Relaxed structures from a DFT study of CH3C(C)C adsorbed on Ru(0001)

They can include metastable forms and reference structures, such as a clean host or a free molecule. Learned potentials proposed many of the starting structures, and made any amorphous part.

A slab (C4H3Ru64), relaxed in rev-vdW-DF2 with the first 32 atoms held:
71
Lattice="10.8425 0 0 -5.4212 9.3898 0 0 0 25" pbc="T T F"
Ru 0 1.565 6
Ru 2.711 1.565 6
Ru 5.421 1.565 6
Ru 8.132 1.565 6
Ru -1.355 3.912 6
Ru 1.355 3.912 6
Ru 4.066 3.912 6
Ru 6.777 3.912 6
Ru -2.711 6.26 6
Ru 0 6.26 6
Ru 2.711 6.26 6
Ru 5.421 6.26 6
Ru -4.066 8.607 6
Ru -1.355 8.607 6
Ru 1.355 8.607 6
Ru 4.066 8.607 6
Ru 1.355 0.783 8.138
Ru 4.066 0.783 8.138
Ru 6.777 0.783 8.138
Ru 9.487 0.783 8.138
Ru 0 3.13 8.138
Ru 2.711 3.13 8.138
Ru 5.421 3.13 8.138
Ru 8.132 3.13 8.138
Ru -1.355 5.477 8.138
Ru 1.355 5.477 8.138
Ru 4.066 5.477 8.138
Ru 6.777 5.477 8.138
Ru -2.711 7.825 8.138
Ru 0 7.825 8.138
Ru 2.711 7.825 8.138
Ru 5.421 7.825 8.138
Ru 0.014 1.529 10.244
Ru -1.374 3.93 10.241
Ru 1.399 3.933 10.235
Ru 2.7 1.552 10.285
Ru 5.427 1.563 10.273
Ru 8.138 1.559 10.291
Ru 4.082 3.905 10.265
Ru 6.786 3.917 10.267
Ru -2.691 6.243 10.289
Ru -0.013 6.249 10.282
Ru 2.722 6.266 10.266
Ru 5.42 6.253 10.274
Ru -4.065 8.616 10.29
Ru -1.351 8.603 10.275
Ru 1.362 8.6 10.273
Ru 4.079 8.603 10.265
Ru 4.041 0.78 12.337
Ru 6.782 0.777 12.336
Ru 5.434 3.129 12.336
Ru 0.073 3.171 12.256
Ru 2.758 3.154 12.324
Ru 1.399 5.505 12.321
Ru 4.058 5.464 12.328
Ru 6.746 5.502 12.336
Ru -2.712 7.82 12.344
Ru -0.012 7.798 12.339
Ru 2.721 7.835 12.336
Ru 5.427 7.779 12.336
Ru 9.419 0.744 12.41
Ru 8.069 3.08 12.411
Ru 1.371 0.78 12.471
Ru -1.348 5.486 12.473
C -0.127 1.649 13.64
C -1.342 3.751 13.64
C -0.37 2.91 14.348
C 0.416 3.363 15.543
H 0.518 4.458 15.549
H 1.413 2.899 15.553
H -0.112 3.062 16.463

A slab (C4H3Ru64), relaxed in rev-vdW-DF2 with the first 32 atoms held:
71
Lattice="10.8425 0 0 -5.4212 9.3898 0 0 0 25" pbc="T T F"
Ru 0 1.565 6
Ru 2.711 1.565 6
Ru 5.421 1.565 6
Ru 8.132 1.565 6
Ru -1.355 3.912 6
Ru 1.355 3.912 6
Ru 4.066 3.912 6
Ru 6.777 3.912 6
Ru -2.711 6.26 6
Ru 0 6.26 6
Ru 2.711 6.26 6
Ru 5.421 6.26 6
Ru -4.066 8.607 6
Ru -1.355 8.607 6
Ru 1.355 8.607 6
Ru 4.066 8.607 6
Ru 1.355 0.783 8.138
Ru 4.066 0.783 8.138
Ru 6.777 0.783 8.138
Ru 9.487 0.783 8.138
Ru 0 3.13 8.138
Ru 2.711 3.13 8.138
Ru 5.421 3.13 8.138
Ru 8.132 3.13 8.138
Ru -1.355 5.477 8.138
Ru 1.355 5.477 8.138
Ru 4.066 5.477 8.138
Ru 6.777 5.477 8.138
Ru -2.711 7.825 8.138
Ru 0 7.825 8.138
Ru 2.711 7.825 8.138
Ru 5.421 7.825 8.138
Ru 2.71 6.226 10.24
Ru 1.323 8.626 10.234
Ru 4.095 8.624 10.24
Ru -0.006 1.556 10.287
Ru 2.725 1.557 10.276
Ru 5.422 1.569 10.266
Ru 8.158 1.553 10.285
Ru -1.347 3.907 10.273
Ru 1.361 3.922 10.287
Ru 4.062 3.907 10.268
Ru 6.782 3.906 10.274
Ru 0.023 6.244 10.285
Ru -2.703 6.259 10.274
Ru 5.426 6.257 10.296
Ru -4.063 8.614 10.268
Ru -1.359 8.604 10.266
Ru 1.393 0.807 12.332
Ru 4.08 0.774 12.332
Ru 6.739 0.804 12.321
Ru 2.709 3.085 12.333
Ru 5.418 3.14 12.335
Ru 8.15 3.105 12.337
Ru -1.324 5.474 12.337
Ru 6.779 5.476 12.337
Ru -2.721 7.823 12.335
Ru -0.038 7.847 12.322
Ru 2.644 7.862 12.257
Ru 0.003 3.128 12.35
Ru 4.14 5.441 12.41
Ru 5.489 7.78 12.41
Ru 9.484 0.792 12.471
Ru 1.345 5.475 12.47
C 2.847 6.342 13.643
C 4.061 8.447 13.642
C 3.086 7.607 14.347
C 2.299 8.062 15.539
H 2.178 9.156 15.535
H 1.31 7.581 15.564
H 2.837 7.783 16.46
